Relaxed structures: W(110) on BaF2(110) (fluorite structure)

The metal film is strained to fit the substrate, and the learned potential PET-MAD placed it. DFT then relaxed the substrate's upper half and the film's two nearest planes, with the rest of the film rigid.

The interface (12 Ba, 24 F and 48 W atoms), relaxed in r2SCAN+rVV10:
84
Lattice="4.3568 6.1615 0 -8.7137 6.1615 0 0 0 27.5686" pbc="T T F"
Ba -0.001 0 5.547
F -6.533 4.732 5.5
F -2.176 4.732 5.5
F 2.181 4.732 5.5
Ba -4.357 6.162 5.547
Ba -0.001 6.162 5.547
F -6.535 7.587 5.513
F -2.178 7.587 5.513
F 2.179 7.587 5.513
F 0 1.54 7.596
Ba -2.178 3.081 7.596
Ba 2.178 3.081 7.596
F -4.357 4.621 7.596
F 0 4.621 7.596
F -4.357 7.702 7.596
F 0 7.702 7.596
Ba -2.178 9.242 7.596
F -4.357 10.783 7.596
F -2.126 4.676 9.703
Ba 0.028 0.069 9.777
F 2.289 4.654 9.833
Ba -4.37 6.054 9.787
Ba 0.022 6.151 9.779
F 2.128 7.696 9.8
F -6.387 7.718 9.851
F -2.338 10.739 9.886
F -2.224 7.645 9.956
F -4.352 4.069 11.357
F 0.067 1.686 11.663
F 0.004 4.615 11.739
Ba -2.053 3.115 11.923
Ba 2.08 3.168 12
Ba -2.117 9.149 12.077
F 0.232 7.655 12.876
F -4.559 7.945 12.947
F -4.134 10.617 12.935
W 0.326 7.532 14.928
W -4.025 10.623 15.03
W -4.753 8.022 15.057
W -1.118 2.382 15.308
W 1.771 3.415 15.342
W -3.287 3.933 15.309
W -0.408 4.96 15.266
W -5.475 5.457 15.291
W 2.487 5.99 15.295
W -2.549 6.496 15.289
W -7.649 7.007 15.287
W -1.837 9.061 15.367
W -0.386 0.314 17.473
W -2.579 1.872 17.484
W 0.33 2.901 17.512
W -4.737 3.397 17.495
W -1.843 4.446 17.489
W -6.932 4.961 17.487
W 1.049 5.495 17.472
W -4.031 6.003 17.482
W -1.112 7.008 17.481
W -6.2 7.519 17.476
W -3.319 8.564 17.463
W -5.461 10.077 17.463
W -1.118 2.388 19.768
W 1.786 3.415 19.768
W -3.297 3.929 19.768
W -0.392 4.956 19.768
W -5.475 5.469 19.768
W 2.512 5.983 19.768
W -2.571 6.496 19.768
W -7.654 7.009 19.768
W 0.334 7.523 19.768
W -4.749 8.036 19.768
W -1.845 9.063 19.768
W -4.023 10.604 19.768
W -0.392 0.335 22.003
W -2.571 1.875 22.003
W 0.334 2.902 22.003
W -4.749 3.415 22.003
W -1.845 4.442 22.003
W -6.928 4.956 22.003
W 1.06 5.469 22.003
W -4.023 5.983 22.003
W -1.118 7.009 22.003
W -6.201 7.523 22.003
W -3.297 8.55 22.003
W -5.475 10.09 22.003

The substrate's slab alone (12 Ba and 24 F atoms), relaxed in r2SCAN+rVV10:
36
Lattice="4.3568 6.1615 0 -8.7137 6.1615 0 0 0 27.5686" pbc="T T F"
Ba -0.001 0 5.547
F -6.533 4.732 5.5
F -2.176 4.732 5.5
F 2.181 4.732 5.5
Ba -4.357 6.162 5.547
Ba -0.001 6.162 5.547
F -6.535 7.587 5.513
F -2.178 7.587 5.513
F 2.179 7.587 5.513
F 0 1.54 7.596
Ba -2.178 3.081 7.596
Ba 2.178 3.081 7.596
F -4.357 4.621 7.596
F 0 4.621 7.596
F -4.357 7.702 7.596
F 0 7.702 7.596
Ba -2.178 9.242 7.596
F -4.357 10.783 7.596
F -2.177 1.546 9.793
F -2.177 4.618 9.793
F 2.18 4.618 9.793
F -6.534 7.707 9.793
F -2.177 7.707 9.793
F -2.177 10.78 9.793
Ba 0.002 0.001 9.851
Ba -4.355 6.162 9.851
Ba 0.002 6.162 9.851
Ba -2.176 3.082 11.843
Ba 2.181 3.082 11.843
Ba -2.176 9.244 11.843
F 0.002 1.646 11.905
F -4.355 4.519 11.905
F 0.002 4.519 11.905
F -4.355 7.807 11.905
F 0.002 7.807 11.905
F -4.355 10.68 11.905

The strained film alone (48 W atoms), relaxed in r2SCAN+rVV10:
48
Lattice="4.3568 6.1615 0 -8.7137 6.1615 0 0 0 27.5686" pbc="T T F"
W -1.672 1.466 13.91
W 1.233 2.493 13.91
W -3.85 3.007 13.91
W -0.945 4.034 13.91
W -6.028 4.547 13.91
W 1.959 5.061 13.91
W -3.124 5.574 13.91
W -8.207 6.088 13.91
W -0.219 6.601 13.91
W -5.302 7.114 13.91
W -2.398 8.141 13.91
W -4.576 9.682 13.91
W -0.227 1.979 16.122
W -2.406 3.519 16.122
W 0.499 4.546 16.122
W -4.584 5.059 16.122
W 3.404 5.573 16.122
W -1.679 6.086 16.122
W -6.762 6.6 16.122
W 1.225 7.113 16.122
W -3.858 7.627 16.122
W -0.953 8.653 16.122
W -6.036 9.167 16.122
W -3.132 10.194 16.122
W -1.684 1.466 18.395
W 1.221 2.493 18.395
W -3.862 3.007 18.395
W -0.957 4.034 18.395
W -6.04 4.547 18.395
W 1.947 5.061 18.395
W -3.136 5.574 18.395
W -8.219 6.087 18.395
W -0.231 6.601 18.395
W -5.314 7.114 18.395
W -2.41 8.141 18.395
W -4.588 9.682 18.395
W -0.231 1.98 20.63
W -2.41 3.52 20.63
W 0.495 4.547 20.63
W -4.588 5.06 20.63
W 3.399 5.574 20.63
W -1.684 6.087 20.63
W -6.767 6.601 20.63
W 1.221 7.114 20.63
W -3.862 7.628 20.63
W -0.957 8.655 20.63
W -6.04 9.168 20.63
W -3.136 10.195 20.63
